Relaxed crystal structures

OsP4 (P-1), relaxed in r2SCAN+rVV10:
{"group": "P-1", "cell": {"a": 4.726, "b": 7.162, "c": 7.552, "alpha": 111.21, "beta": 90.36, "gamma": 100.45}, "sites": [["Os", "1a", 0, 0, 0], ["Os", "2i", 0.0593, 0.6281, 0.3283], ["P", "2i", 0.1783, 0.1616, 0.7849], ["P", "2i", 0.2054, 0.7036, 0.8766], ["P", "2i", 0.2724, 0.4268, 0.4509], ["P", "2i", 0.3409, 0.9139, 0.5611], ["P", "2i", 0.3917, 0.1696, 0.231], ["P", "2i", 0.4009, 0.6332, 0.1007]]}

CaOs2P2 (I4/mmm), no spin, relaxed in r2SCAN+rVV10:
{"group": "I4/mmm", "cell": {"a": 4.075, "c": 9.633}, "sites": [["Ca", "2a", 0, 0, 0], ["Os", "4d", 0, 0.5, 0.25], ["P", "4e", 0, 0, 0.3684]]}

NaLaFe4P4 (P4/mmm), relaxed in r2SCAN+rVV10:
{"group": "P4/mmm", "cell": {"a": 3.821, "c": 11.193}, "sites": [["La", "1a", 0, 0, 0], ["Na", "1d", 0.5, 0.5, 0.5], ["Fe", "4i", 0, 0.5, 0.2507], ["P", "2h", 0.5, 0.5, 0.1427], ["P", "2g", 0, 0, 0.3573]]}

NaLaFe4P4 (P4/mmm), no spin, relaxed in r2SCAN+rVV10:
{"group": "P4/mmm", "cell": {"a": 3.776, "c": 10.222}, "sites": [["La", "1a", 0, 0, 0], ["Na", "1d", 0.5, 0.5, 0.5], ["Fe", "4i", 0, 0.5, 0.2667], ["P", "2h", 0.5, 0.5, 0.163], ["P", "2g", 0, 0, 0.374]]}

NaLaOs4P4 (P4/mmm), relaxed in r2SCAN+rVV10:
{"group": "P4/mmm", "cell": {"a": 4.055, "c": 10.14}, "sites": [["La", "1a", 0, 0, 0], ["Na", "1d", 0.5, 0.5, 0.5], ["Os", "4i", 0, 0.5, 0.2656], ["P", "2h", 0.5, 0.5, 0.1551], ["P", "2g", 0, 0, 0.3799]]}

NaLaOs4P4 (Cmmm), relaxed in r2SCAN+rVV10:
{"group": "Cmmm", "cell": {"a": 10.371, "b": 5.738, "c": 5.737}, "sites": [["La", "2a", 0, 0, 0], ["Na", "2c", 0.5, 0, 0.5], ["Os", "8m", 0.25, 0.25, 0.2515], ["P", "4g", 0.3586, 0, 0], ["P", "4h", 0.1393, 0, 0.5]]}

NaLaOs4P4 (C2/m), no spin, relaxed in r2SCAN+rVV10:
{"group": "C2/m", "cell": {"a": 11.223, "b": 4.06, "c": 8.1, "beta": 110.95}, "sites": [["La", "2a", 0, 0, 0], ["Na", "2c", 0, 0, 0.5], ["Os", "4i", 0.2517, 0, 0.3747], ["Os", "4i", 0.2469, 0, 0.874], ["P", "4i", 0.6444, 0, 0.3219], ["P", "4i", 0.6394, 0, 0.822]]}

KLaOs4P4 (Cmmm), relaxed in r2SCAN+rVV10:
{"group": "Cmmm", "cell": {"a": 11.299, "b": 5.701, "c": 5.702}, "sites": [["La", "2a", 0, 0, 0], ["K", "2c", 0.5, 0, 0.5], ["Os", "8m", 0.25, 0.25, 0.2497], ["P", "4g", 0.3518, 0, 0], ["P", "4h", 0.1483, 0, 0.5]]}

Ti3Fe4P8 (P-3m1), relaxed in r2SCAN+rVV10:
{"group": "P-3m1", "cell": {"a": 6.834, "c": 5.445}, "sites": [["Ti", "3e", 0.5, 0, 0], ["Fe", "1b", 0, 0, 0.5], ["Fe", "3f", 0.5, 0, 0.5], ["P", "6i", 0.16, 0.84, 0.2726], ["P", "2d", "1/3", "2/3", 0.7245]]}
